Relaxed surfaces of VTiC2 (P-3m1)

Miller indices refer to the conventional cell with roughly a = 3.0 Å, c = 14.7 Å. A slab's termination, or an adsorbate's site, needn't be the most stable one. Unless it was free, the lattice is the bulk crystal's, which may come from another functional.

A (10-14) slab (30 C, 15 Ti and 15 V atoms), relaxed in r2SCAN:
60
Lattice="2.995 0 0 0 17.9583 0 0 0 23.3239" pbc="T T F"
C 0 5.951 7.285
C 0 9.056 7.312
C 0 2.829 7.371
Ti 1.498 4.398 7.417
Ti 1.498 7.502 7.392
Ti 1.498 10.59 7.474
C 0 12.121 7.458
C 0 14.988 7.509
C 0 17.887 7.476
V 1.498 1.371 7.61
V 1.498 13.567 7.682
V 1.498 16.439 7.689
C 1.498 1.391 9.525
C 1.498 4.448 9.479
Ti 0 5.986 9.498
C 1.498 7.516 9.46
Ti 0 9.038 9.522
C 1.498 10.581 9.541
Ti 0 2.945 9.568
V 0 12.001 9.624
C 1.498 13.509 9.582
C 1.498 16.432 9.596
V 0 17.873 9.643
V 0 15.006 9.673
C 0 6.007 11.637
Ti 1.498 7.525 11.634
C 0 9.057 11.64
C 0 12.002 11.637
Ti 1.498 1.442 11.689
C 0 2.96 11.687
Ti 1.498 4.484 11.662
V 1.498 10.52 11.657
V 1.498 13.463 11.662
C 0 14.923 11.687
V 1.498 16.405 11.667
C 0 17.869 11.684
V 0 9.052 13.681
C 1.498 10.494 13.728
V 0 11.92 13.651
C 1.498 13.417 13.742
V 0 14.924 13.7
Ti 0 2.981 13.826
C 1.498 4.519 13.845
Ti 0 6.023 13.756
C 1.498 7.576 13.799
C 1.498 16.345 13.783
Ti 0 17.888 13.802
C 1.498 1.452 13.864
V 1.498 10.487 15.635
V 1.498 13.359 15.642
V 1.498 7.597 15.714
C 0 9.039 15.847
C 0 11.937 15.815
Ti 1.498 1.466 15.931
Ti 1.498 4.57 15.907
C 0 14.805 15.866
Ti 1.498 16.335 15.85
C 0 3.016 16.039
C 0 6.138 15.953
C 0 17.869 16.012
